Relaxed crystal structures

Sr2Rh2Al (C2/c), relaxed in r2SCAN:
{"group": "C2/c", "cell": {"a": 10.351, "b": 6.029, "c": 7.569, "beta": 101.8}, "sites": [["Sr", "8f", 0.1487, 0.1279, 0.1445], ["Rh", "8f", 0.1295, 0.3648, 0.5096], ["Al", "4e", 0, 0.5756, 0.25]]}

ZrAuIn (P-62c), relaxed in r2SCAN:
{"group": "P-62c", "cell": {"a": 7.696, "c": 7.146}, "sites": [["Zr", "6h", 0.6224, 0.0286, 0.25], ["Au", "4f", "1/3", "2/3", 0.0472], ["Au", "2b", 0, 0, 0.25], ["In", "6g", 0.2761, 0, 0]]}
